Relaxed structures from a DFT study of cleavage through a sheet of Y on Cu sites in the (111) plane of Cu (Fm-3m); 4.52 Y per nm² or 1 per 4 primitive cells of the plane, neutral cell, cut between atomic planes 2.06 Å apart

They can include metastable forms, forms that only their symmetry keeps from distorting, and reference structures, such as a clean host or a free molecule. Many lattices were held, and may come from another functional. Learned potentials proposed many of the starting structures, and made any amorphous part.

A slab (27 Cu and 1 Y atoms), relaxed in r2SCAN with the first 4 atoms held:
28
Lattice="5.0534 0 0 2.5267 4.3764 0 0 0 24.9" pbc="T T F"
Cu 1.264 0.73 12.439
Cu 3.79 0.73 12.439
Cu 2.527 2.918 12.439
Cu 5.054 2.918 12.439
Cu 1.264 0.73 6.288
Cu 3.79 0.731 6.286
Cu 2.527 2.918 6.286
Cu 5.053 2.918 6.286
Cu 2.527 1.46 8.331
Cu 5.053 1.46 8.331
Cu 3.79 3.647 8.331
Cu 6.317 3.648 8.331
Cu 0.001 0.001 10.383
Cu 2.527 0.001 10.383
Cu 1.264 2.189 10.383
Cu 3.79 2.189 10.385
Cu 2.526 1.459 14.497
Cu 5.055 1.459 14.497
Cu 3.79 3.649 14.497
Cu 6.317 3.648 14.517
Cu 3.79 2.189 16.526
Cu 0.022 0.013 16.571
Cu 2.506 0.013 16.571
Cu 1.264 2.164 16.571
Cu 3.79 0.74 18.561
Cu 2.536 2.913 18.561
Cu 5.045 2.913 18.561
Y 1.264 0.73 19.7

A periodic cell of the crystal with a sheet of the guest (Cu27Y), relaxed in r2SCAN with its height free:
{"group": "R-3m", "cell": {"a": 5.053, "c": 44.553}, "sites": [["Cu", "6c", 0, 0, 0.143], ["Cu", "6c", 0, 0, 0.2858], ["Cu", "6c", 0, 0, 0.4319], ["Cu", "9e", 0, 0.5, 0], ["Cu", "18h", 0.0019, 0.5009, 0.8563], ["Cu", "18h", 0.0031, 0.5016, 0.4302], ["Cu", "18h", 0.0086, 0.5043, 0.2814], ["Y", "3a", 0, 0, 0]]}

A periodic cell of the crystal with a sheet of the guest (27 Cu and 1 Y atoms), relaxed in r2SCAN with its height free:
28
Lattice="5.0534 0 0 2.5267 4.3764 0 -2.5267 -1.4588 15.5377" pbc="T T T"
Cu 1.256 1.963 1.336
Cu 2.524 4.156 1.331
Cu 5.041 4.156 1.331
Cu 3.782 1.971 1.907
Cu 6.309 3.423 3.484
Cu 2.48 1.213 3.678
Cu 5.085 1.213 3.678
Cu 3.782 3.473 3.681
Cu -0.018 -0.233 5.69
Cu 2.53 -0.233 5.69
Cu 1.256 1.973 5.691
Cu 3.782 1.961 5.704
Cu 1.256 0.497 7.749
Cu 3.782 0.494 7.753
Cu 2.517 2.687 7.754
Cu 5.048 2.687 7.754
Cu -0.006 1.225 9.806
Cu 2.518 1.225 9.806
Cu 1.256 3.413 9.824
Cu 3.782 3.418 9.808
Cu 3.782 1.948 11.844
Cu 0.012 -0.229 11.878
Cu 2.499 -0.229 11.878
Cu 1.256 1.928 11.879
Cu 3.782 0.494 13.871
Cu 2.527 2.673 13.874
Cu 5.038 2.673 13.874
Y 1.256 0.49 14.945
